Relaxed crystal structures

Li3N (P6/mmm), relaxed in LDA:
{"group": "P6/mmm", "cell": {"a": 3.543, "c": 3.786}, "sites": [["N", "1a", 0, 0, 0], ["Li", "1b", 0, 0, 0.5], ["Li", "2c", "1/3", "2/3", 0]]}

Li5CuN2 (Pmmm), relaxed in r2SCAN:
{"group": "Pmmm", "cell": {"a": 3.643, "b": 6.31, "c": 3.708}, "sites": [["N", "1a", 0, 0, 0], ["N", "1f", 0.5, 0.5, 0], ["Cu", "1c", 0, 0, 0.5], ["Li", "1h", 0.5, 0.5, 0.5], ["Li", "2m", 0, 0.3368, 0], ["Li", "2o", 0.5, 0.1704, 0]]}

Li4SrN2 (Pmmm), relaxed in r2SCAN:
{"group": "Pmmm", "cell": {"a": 3.745, "b": 3.88, "c": 13.394}, "sites": [["N", "1a", 0, 0, 0], ["Li", "1b", 0.5, 0, 0], ["Sr", "2r", 0, 0.5, 0.133], ["N", "2t", 0.5, 0.5, 0.2701], ["Li", "2s", 0.5, 0, 0.2774], ["Li", "2r", 0, 0.5, 0.3421], ["Li", "2t", 0.5, 0.5, 0.4222], ["N", "1g", 0, 0.5, 0.5], ["Li", "1c", 0, 0, 0.5]]}

Li4BaN2 (Pmmm), relaxed in r2SCAN:
{"group": "Pmmm", "cell": {"a": 3.785, "b": 3.922, "c": 14.068}, "sites": [["N", "1a", 0, 0, 0], ["Li", "1b", 0.5, 0, 0], ["Ba", "2r", 0, 0.5, 0.139], ["N", "2t", 0.5, 0.5, 0.2821], ["Li", "2s", 0.5, 0, 0.2915], ["Li", "2r", 0, 0.5, 0.3485], ["Li", "2t", 0.5, 0.5, 0.4259], ["N", "1g", 0, 0.5, 0.5], ["Li", "1c", 0, 0, 0.5]]}

NaLi5N2 (P6/mmm), relaxed in r2SCAN:
{"group": "P6/mmm", "cell": {"a": 3.613, "c": 8.573}, "sites": [["Li", "1a", 0, 0, 0], ["Na", "1b", 0, 0, 0.5], ["N", "2e", 0, 0, 0.2248], ["Li", "4h", "1/3", "2/3", 0.2237]]}
